Relaxed structures from a DFT study of Pt on Ge's site at the perfect screw dislocation in Ge (Fd-3m)

They can include metastable forms and reference structures, such as a clean host or a free molecule. Learned potentials proposed many of the starting structures, and made any amorphous part.

The defect in the dipole's cell (Ge575Pt, charge -2), relaxed in r2SCAN:
576
Lattice="21.2816 -19.7002 2.0054 20.7081 19.7002 -2.014 0 0 16.0607" pbc="T T T"
Ge 30.173 10.249 -0.995
Ge 27.837 9.481 -0.765
Ge 13.868 6.907 -0.664
Ge 13.871 9.365 -0.73
Ge 25.521 6.195 -0.556
Ge 16.19 10.207 -0.584
Ge 23.175 10.285 -0.561
Ge 25.487 13.59 -0.599
Ge 18.555 6.136 -0.488
Ge 20.869 6.981 -0.476
Ge 20.857 9.441 -0.518
Ge 16.184 12.667 -0.545
Ge 23.167 12.747 -0.507
Ge 18.5 13.508 -0.466
Ge 18.588 3.678 -0.344
Ge 18.474 15.967 -0.321
Ge 20.778 16.823 -0.302
Ge 14.189 -0.475 0.046
Ge 16.448 0.377 -0.037
Ge 40.789 0.395 0.024
Ge 20.711 19.279 -0.04
Ge 5.836 0.475 0.092
Ge 30.062 0.522 0.312
Ge 14.117 -2.94 0.369
Ge 5.714 2.924 0.377
Ge 36.059 3.609 0.418
Ge 28 -2.812 0.492
Ge 33.745 2.735 0.55
Ge 8.047 3.676 0.627
Ge 11.827 -6.298 0.748
Ge 11.838 -3.877 0.665
Ge 8.047 6.156 0.726
Ge 30.452 -6.985 0.856
Ge 31.352 6.957 0.892
Ge 10.361 9.431 0.996
Ge 31.359 9.42 0.959
Ge 9.473 -6.989 1.089
Ge 10.361 6.963 1.083
Ge 32.794 -6.256 1.166
Ge 28.997 6.267 1.221
Ge 12.7 10.201 1.234
Ge 28.988 3.846 1.302
Ge 26.678 10.289 1.295
Ge 32.639 -3.837 1.425
Ge 7.062 -2.775 1.444
Ge 12.753 2.8 1.4
Ge 15.051 6.108 1.394
Ge 17.362 9.402 1.443
Ge 24.35 9.471 1.429
Ge 26.675 12.758 1.356
Ge 15.011 13.487 1.45
Ge 15.072 3.645 1.547
Ge 22.043 6.166 1.54
Ge 17.372 6.942 1.492
Ge 24.359 7.012 1.463
Ge 19.679 10.244 1.488
Ge 19.667 12.703 1.536
Ge 21.981 13.546 1.526
Ge 4.747 -3.641 1.573
Ge 34.985 -2.986 1.644
Ge 26.707 2.914 1.587
Ge 10.753 -0.568 1.674
Ge 19.763 2.855 1.7
Ge 22.07 3.706 1.678
Ge 21.947 16.004 1.674
Ge 26.639 0.454 1.91
Ge 17.541 -0.456 2.033
Ge 34.917 -0.537 1.957
Ge 24.38 -0.4 1.984
Ge 37.248 0.341 2.024
Ge 2.286 0.441 1.997
Ge 12.971 0.37 1.962
Ge 19.843 0.4 1.979
Ge 6.971 -0.34 2.122
Ge 20.03 -16.847 2.288
Ge 22.338 -15.987 2.304
Ge 22.241 -3.698 2.289
Ge 17.597 -2.914 2.272
Ge 24.546 -2.847 2.326
Ge 22.321 -13.526 2.435
Ge 19.958 -7.004 2.432
Ge 22.272 -6.156 2.437
Ge 15.289 -3.758 2.379
Ge 37.234 2.798 2.376
Ge 4.545 3.75 2.389
Ge 17.652 -12.773 2.482
Ge 24.637 -12.678 2.507
Ge 17.649 -10.31 2.529
Ge 24.643 -10.214 2.536
Ge 19.966 -9.464 2.48
Ge 15.302 -6.216 2.521
Ge 29.412 -3.506 2.504
Ge 15.332 -13.62 2.578
Ge 26.982 -6.889 2.591
Ge 10.625 -2.895 2.611
Ge 12.985 -9.504 2.741
Ge 26.959 -9.354 2.668
Ge 12.989 -7.052 2.743
Ge 32.54 3.623 2.688
Ge 29.302 -6.008 2.756
Ge 9.201 3.009 2.76
Ge 32.546 6.094 2.821
Ge 9.101 0.599 3.047
Ge 30.15 0.556 2.961
Ge 30.177 10.259 3.024
Ge 33.976 -7.047 3.223
Ge 8.3 -6.13 3.169
Ge 30.189 2.978 3.222
Ge 11.55 6.12 3.161
Ge 8.315 -3.655 3.288
Ge 11.552 3.648 3.31
Ge 27.85 7.01 3.296
Ge 13.865 9.402 3.292
Ge 27.846 9.472 3.28
Pt 31.607 -2.929 3.376
Ge 13.874 6.936 3.359
Ge 16.19 10.218 3.434
Ge 25.483 13.579 3.403
Ge 18.547 6.129 3.524
Ge 25.525 6.196 3.467
Ge 20.864 6.975 3.536
Ge 20.854 9.435 3.494
Ge 23.172 10.278 3.452
Ge 16.18 12.677 3.469
Ge 23.164 12.739 3.505
Ge 36.27 -3.751 3.613
Ge 3.542 -2.837 3.641
Ge 16.264 2.816 3.614
Ge 25.547 3.739 3.592
Ge 18.496 13.516 3.554
Ge 38.58 -2.915 3.705
Ge 23.242 2.889 3.706
Ge 18.577 3.668 3.666
Ge 18.465 15.977 3.698
Ge 20.772 16.826 3.719
Ge 27.986 -0.345 3.846
Ge 38.522 -0.456 3.962
Ge 3.377 -0.391 3.993
Ge 21.012 -0.423 4.016
Ge 16.309 0.369 3.985
Ge 23.298 0.433 3.985
Ge 40.825 0.4 4.005
Ge 20.69 19.281 4.002
Ge 13.989 -0.492 4.097
Ge 33.844 0.289 4.088
Ge 5.635 0.463 4.073
Ge 23.522 -16.804 4.282
Ge 18.843 -16.043 4.33
Ge 18.77 -3.734 4.295
Ge 21.076 -2.88 4.267
Ge 18.793 -6.192 4.433
Ge 25.785 -3.63 4.387
Ge 14.114 -2.941 4.384
Ge 28.134 -2.795 4.432
Ge 5.713 2.928 4.391
Ge 36.038 3.616 4.446
Ge 18.827 -13.579 4.467
Ge 25.815 -13.489 4.517
Ge 21.144 -12.726 4.453
Ge 21.144 -10.263 4.49
Ge 23.463 -9.414 4.527
Ge 16.479 -7.033 4.516
Ge 23.464 -6.951 4.468
Ge 31.644 -0.75 4.453
Ge 14.163 -12.796 4.634
Ge 16.48 -9.493 4.553
Ge 25.783 -6.097 4.553
Ge 11.781 -3.689 4.642
Ge 33.719 2.744 4.601
Ge 28.137 -12.662 4.685
Ge 14.166 -10.339 4.697
Ge 28.147 -10.197 4.69
Ge 11.782 -6.17 4.75
Ge 7.992 3.87 4.679
Ge 30.485 -6.901 4.83
Ge 8.006 6.293 4.752
Ge 30.472 -9.379 4.934
Ge 31.359 6.941 4.896
Ge 31.357 9.409 4.97
Ge 10.366 9.462 4.997
Ge 9.468 -6.974 5.114
Ge 10.358 6.995 5.082
Ge 32.831 -6.155 5.176
Ge 32.943 -3.697 5.229
Ge 29.045 6.138 5.254
Ge 12.692 10.253 5.258
Ge 26.66 10.312 5.306
Ge 7.072 -2.814 5.426
Ge 12.763 2.761 5.446
Ge 29.051 3.658 5.357
Ge 15.051 6.09 5.405
Ge 24.344 9.469 5.445
Ge 26.658 12.768 5.373
Ge 17.371 6.936 5.507
Ge 24.351 7.009 5.478
Ge 17.363 9.4 5.456
Ge 19.683 10.242 5.502
Ge 19.673 12.704 5.548
Ge 15.019 13.493 5.477
Ge 21.99 13.551 5.539
Ge 4.754 -3.66 5.574
Ge 26.716 2.913 5.604
Ge 15.081 3.622 5.565
Ge 22.036 6.168 5.553
Ge 35.205 -2.926 5.683
Ge 9.069 0.555 5.689
Ge 19.756 2.855 5.709
Ge 22.063 3.71 5.686
Ge 21.958 16.012 5.687
Ge 26.855 0.463 5.88
Ge 17.538 -0.461 5.995
Ge 35.184 -0.466 5.968
Ge 6.854 -0.385 5.986
Ge 24.531 -0.391 5.997
Ge 19.821 0.399 5.963
Ge 37.435 0.387 6.034
Ge 12.851 0.325 6.125
Ge 2.284 0.437 6.064
Ge 20.042 -16.845 6.295
Ge 22.349 -15.993 6.312
Ge 22.263 -3.687 6.306
Ge 17.59 -2.916 6.274
Ge 24.583 -2.841 6.34
Ge 22.331 -13.531 6.446
Ge 15.285 -3.764 6.396
Ge 37.277 2.827 6.378
Ge 4.541 3.745 6.402
Ge 17.649 -12.767 6.5
Ge 24.646 -12.683 6.521
Ge 17.65 -10.304 6.545
Ge 24.645 -10.222 6.549
Ge 19.969 -9.457 6.498
Ge 19.966 -6.996 6.45
Ge 15.302 -6.222 6.527
Ge 22.284 -6.148 6.452
Ge 15.33 -13.617 6.604
Ge 26.972 -6.927 6.601
Ge 29.329 -3.617 6.604
Ge 9.2 2.881 6.624
Ge 12.979 -9.502 6.723
Ge 26.97 -9.396 6.676
Ge 12.98 -7.041 6.706
Ge 32.504 3.62 6.729
Ge 29.297 -6.091 6.782
Ge 10.625 -3.023 6.774
Ge 32.524 6.096 6.844
Ge 31.731 -0.557 7.039
Ge 30.173 10.248 7.033
Ge 10.722 -0.612 7.06
Ge 8.279 -6.128 7.191
Ge 31.691 -2.988 7.202
Ge 11.527 6.122 7.161
Ge 33.964 -6.976 7.255
Ge 8.276 -3.659 7.336
Ge 11.51 3.646 7.288
Ge 27.836 7.024 7.259
Ge 13.868 9.378 7.284
Ge 27.838 9.476 7.263
Ge 30.194 2.863 7.402
Ge 13.866 6.916 7.357
Ge 16.19 10.207 7.448
Ge 25.488 13.59 7.43
Ge 18.556 6.136 7.54
Ge 25.523 6.19 7.474
Ge 20.859 9.441 7.511
Ge 23.176 10.285 7.469
Ge 16.187 12.667 7.486
Ge 23.167 12.747 7.524
Ge 3.563 -2.84 7.647
Ge 16.284 2.819 7.636
Ge 25.541 3.732 7.608
Ge 20.87 6.981 7.553
Ge 18.503 13.509 7.568
Ge 36.334 -3.755 7.665
Ge 23.232 2.889 7.711
Ge 18.588 3.678 7.683
Ge 18.499 15.968 7.729
Ge 20.796 16.823 7.742
Ge 38.62 -2.906 7.759
Ge 33.866 0.321 7.946
Ge 23.288 0.43 7.945
Ge 38.531 -0.452 8.026
Ge 3.517 -0.391 8.016
Ge 20.986 -0.424 8.002
Ge 27.866 -0.385 8.028
Ge 16.448 0.374 7.99
Ge 40.811 0.407 8.049
Ge 20.716 19.279 7.992
Ge 14.189 -0.477 8.075
Ge 5.835 0.474 8.122
Ge 23.515 -16.804 8.307
Ge 18.871 -16.016 8.339
Ge 18.761 -3.728 8.305
Ge 21.069 -2.879 8.273
Ge 18.784 -6.188 8.446
Ge 25.774 -3.656 8.411
Ge 14.113 -2.941 8.396
Ge 30.073 0.554 8.397
Ge 5.714 2.923 8.406
Ge 36.07 3.627 8.449
Ge 18.844 -13.561 8.478
Ge 25.814 -13.495 8.541
Ge 21.157 -12.716 8.462
Ge 21.151 -10.259 8.502
Ge 23.468 -9.414 8.54
Ge 16.469 -7.034 8.532
Ge 23.463 -6.955 8.484
Ge 28.103 -2.819 8.527
Ge 16.473 -9.494 8.569
Ge 25.785 -6.117 8.569
Ge 33.759 2.756 8.584
Ge 14.145 -12.785 8.652
Ge 14.147 -10.315 8.71
Ge 28.134 -10.198 8.74
Ge 11.836 -3.878 8.693
Ge 8.047 3.675 8.655
Ge 28.127 -12.654 8.753
Ge 11.826 -6.299 8.777
Ge 8.047 6.155 8.754
Ge 30.472 -6.946 8.869
Ge 31.35 6.963 8.919
Ge 30.47 -9.416 8.961
Ge 10.361 9.428 9.022
Ge 31.359 9.424 8.989
Ge 9.472 -6.99 9.118
Ge 10.361 6.96 9.109
Ge 32.789 -6.146 9.242
Ge 28.987 3.858 9.34
Ge 28.994 6.277 9.258
Ge 12.7 10.195 9.253
Ge 26.678 10.289 9.323
Ge 32.784 -3.667 9.358
Ge 12.75 2.799 9.426
Ge 15.052 6.101 9.412
Ge 26.675 12.758 9.384
Ge 7.06 -2.776 9.475
Ge 17.371 6.939 9.52
Ge 24.357 7.011 9.49
Ge 17.363 9.398 9.472
Ge 24.35 9.471 9.459
Ge 19.68 10.242 9.518
Ge 15.013 13.481 9.484
Ge 4.746 -3.642 9.604
Ge 26.708 2.916 9.621
Ge 15.071 3.64 9.569
Ge 22.042 6.166 9.569
Ge 19.669 12.701 9.568
Ge 21.983 13.546 9.557
Ge 35.118 -2.936 9.653
Ge 10.752 -0.569 9.703
Ge 19.761 2.855 9.727
Ge 22.068 3.705 9.704
Ge 21.953 16.003 9.717
Ge 26.636 0.451 9.938
Ge 35.003 -0.487 9.96
Ge 24.377 -0.398 10.017
Ge 2.289 0.439 10.029
Ge 12.969 0.37 9.99
Ge 19.841 0.4 10.003
Ge 37.315 0.372 10.05
Ge 17.54 -0.457 10.059
Ge 6.967 -0.343 10.153
Ge 20.041 -16.838 10.314
Ge 22.346 -15.982 10.332
Ge 22.244 -3.698 10.315
Ge 17.591 -2.915 10.296
Ge 24.553 -2.846 10.349
Ge 15.284 -3.758 10.406
Ge 37.257 2.822 10.402
Ge 4.543 3.742 10.42
Ge 22.324 -13.523 10.463
Ge 17.658 -12.765 10.512
Ge 24.638 -12.68 10.537
Ge 19.969 -9.46 10.509
Ge 19.96 -7.001 10.461
Ge 15.301 -6.216 10.55
Ge 22.275 -6.155 10.465
Ge 15.338 -13.607 10.609
Ge 17.652 -10.304 10.559
Ge 24.64 -10.219 10.566
Ge 26.963 -6.912 10.63
Ge 10.624 -2.896 10.64
Ge 26.957 -9.372 10.702
Ge 29.315 -3.64 10.686
Ge 32.545 3.637 10.714
Ge 12.985 -9.502 10.769
Ge 12.989 -7.051 10.772
Ge 29.302 -6.114 10.818
Ge 9.198 3.005 10.79
Ge 32.542 6.106 10.85
Ge 30.08 0.596 11.013
Ge 9.099 0.595 11.078
Ge 30.176 10.262 11.055
Ge 33.982 -7.052 11.245
Ge 8.3 -6.13 11.198
Ge 11.548 6.113 11.189
Ge 8.315 -3.655 11.318
Ge 30.19 3.007 11.27
Ge 11.55 3.643 11.337
Ge 27.843 7.02 11.328
Ge 13.871 9.375 11.306
Ge 27.843 9.479 11.312
Ge 31.625 -2.89 11.391
Ge 13.878 6.917 11.379
Ge 25.484 13.578 11.433
Ge 25.521 6.2 11.496
Ge 20.855 9.433 11.523
Ge 16.19 10.209 11.463
Ge 23.173 10.277 11.482
Ge 16.182 12.669 11.502
Ge 23.166 12.738 11.535
Ge 16.261 2.817 11.641
Ge 25.539 3.743 11.62
Ge 18.546 6.127 11.553
Ge 20.862 6.974 11.565
Ge 18.495 13.513 11.584
Ge 36.278 -3.76 11.655
Ge 3.546 -2.839 11.678
Ge 23.235 2.892 11.735
Ge 18.575 3.667 11.695
Ge 18.453 15.973 11.745
Ge 38.587 -2.916 11.75
Ge 20.763 16.823 11.758
Ge 27.95 -0.342 11.907
Ge 38.538 -0.457 12
Ge 3.374 -0.394 12.027
Ge 21.001 -0.422 12.042
Ge 16.307 0.369 12.012
Ge 23.284 0.437 12.012
Ge 40.836 0.399 12.042
Ge 20.686 19.276 12.042
Ge 13.988 -0.492 12.125
Ge 33.956 0.358 12.084
Ge 5.632 0.459 12.106
Ge 23.52 -16.807 12.312
Ge 18.759 -3.734 12.318
Ge 21.061 -2.879 12.285
Ge 18.862 -16.029 12.359
Ge 25.742 -3.638 12.427
Ge 14.113 -2.941 12.413
Ge 31.736 -0.58 12.376
Ge 5.709 2.922 12.424
Ge 18.835 -13.569 12.497
Ge 25.809 -13.501 12.548
Ge 21.151 -12.721 12.482
Ge 21.144 -10.26 12.52
Ge 16.476 -7.032 12.545
Ge 23.456 -6.953 12.5
Ge 18.79 -6.192 12.462
Ge 28.06 -2.783 12.538
Ge 36.063 3.637 12.475
Ge 16.48 -9.492 12.583
Ge 23.462 -9.416 12.558
Ge 25.775 -6.107 12.592
Ge 33.745 2.789 12.625
Ge 14.164 -12.791 12.665
Ge 28.129 -12.684 12.718
Ge 14.165 -10.336 12.727
Ge 28.131 -10.226 12.727
Ge 11.78 -3.689 12.672
Ge 7.988 3.859 12.712
Ge 11.782 -6.17 12.78
Ge 8 6.279 12.787
Ge 30.463 -6.98 12.902
Ge 31.355 6.947 12.928
Ge 30.459 -9.442 12.979
Ge 10.362 9.427 13.043
Ge 31.356 9.414 13
Ge 9.467 -6.971 13.144
Ge 10.355 6.968 13.118
Ge 32.823 -6.304 13.236
Ge 32.811 -3.885 13.345
Ge 29.037 6.151 13.288
Ge 12.702 10.178 13.285
Ge 26.659 10.316 13.338
Ge 29.043 3.673 13.397
Ge 15.05 6.089 13.436
Ge 26.658 12.771 13.404
Ge 7.076 -2.815 13.457
Ge 12.762 2.761 13.476
Ge 17.371 6.934 13.537
Ge 24.348 7.011 13.508
Ge 17.363 9.396 13.486
Ge 24.343 9.471 13.475
Ge 19.683 10.24 13.531
Ge 15.008 13.477 13.502
Ge 4.76 -3.661 13.607
Ge 26.706 2.924 13.635
Ge 15.081 3.622 13.595
Ge 22.033 6.169 13.583
Ge 19.674 12.702 13.579
Ge 21.99 13.55 13.569
Ge 35.093 -2.956 13.664
Ge 9.07 0.552 13.721
Ge 19.752 2.856 13.739
Ge 22.058 3.711 13.718
Ge 21.959 16.011 13.718
Ge 26.814 0.478 13.925
Ge 17.534 -0.459 14.025
Ge 35.166 -0.491 14.001
Ge 6.854 -0.386 14.018
Ge 24.499 -0.387 14.027
Ge 19.816 0.4 13.994
Ge 2.28 0.433 14.101
Ge 37.427 0.363 14.066
Ge 12.852 0.325 14.155
Ge 20.044 -16.847 14.327
Ge 22.349 -15.996 14.344
Ge 22.228 -3.69 14.327
Ge 17.587 -2.913 14.304
Ge 15.284 -3.763 14.426
Ge 24.53 -2.838 14.365
Ge 37.269 2.81 14.41
Ge 4.535 3.738 14.434
Ge 22.327 -13.536 14.478
Ge 17.656 -12.76 14.53
Ge 19.969 -9.456 14.529
Ge 19.96 -6.997 14.48
Ge 22.274 -6.149 14.483
Ge 15.338 -13.602 14.636
Ge 24.641 -12.691 14.553
Ge 17.651 -10.3 14.576
Ge 24.634 -10.233 14.581
Ge 26.951 -6.948 14.64
Ge 15.302 -6.221 14.558
Ge 26.958 -9.415 14.711
Ge 12.98 -7.04 14.736
Ge 29.255 -3.653 14.675
Ge 9.2 2.877 14.658
Ge 12.979 -9.5 14.754
Ge 29.273 -6.129 14.834
Ge 10.627 -3.023 14.805
Ge 32.505 3.622 14.759
Ge 32.522 6.098 14.873
Ge 31.714 -0.669 15.02
Ge 10.724 -0.613 15.091
Ge 8.28 -6.128 15.223
Ge 11.528 6.114 15.2
Ge 33.989 -7.082 15.284
Ge 31.614 -3.091 15.296
Ge 11.511 3.64 15.323
Ge 27.834 7.031 15.293
Ge 8.278 -3.658 15.368
Ge 30.194 2.849 15.42
Ge 25.536 3.738 15.642
Ge 36.225 -3.769 15.69
Ge 3.564 -2.841 15.678
Ge 16.282 2.824 15.671
Ge 23.228 2.891 15.742
Ge 38.544 -2.922 15.782
Ge 3.518 -0.392 16.049
Ge 20.977 -0.423 16.034
Ge 27.833 -0.388 16.04
Ge 33.832 0.287 15.963
Ge 23.275 0.434 15.984
Ge 38.501 -0.468 16.071
Ge 23.51 -16.809 16.34
Ge 18.756 -3.728 16.336
Ge 21.061 -2.878 16.307
Ge 18.865 -16.028 16.371
Ge 25.708 -3.66 16.417
Ge 18.839 -13.57 16.51
Ge 21.152 -12.724 16.493
Ge 21.145 -10.265 16.534
Ge 23.451 -6.961 16.514
Ge 18.782 -6.189 16.478
Ge 25.806 -13.505 16.574
Ge 16.473 -9.495 16.601
Ge 23.46 -9.419 16.572
Ge 16.467 -7.035 16.563
Ge 25.766 -6.119 16.6
Ge 14.146 -12.785 16.684
Ge 14.146 -10.315 16.741
Ge 28.118 -12.668 16.785
Ge 28.121 -10.218 16.774
Ge 30.453 -9.444 16.996
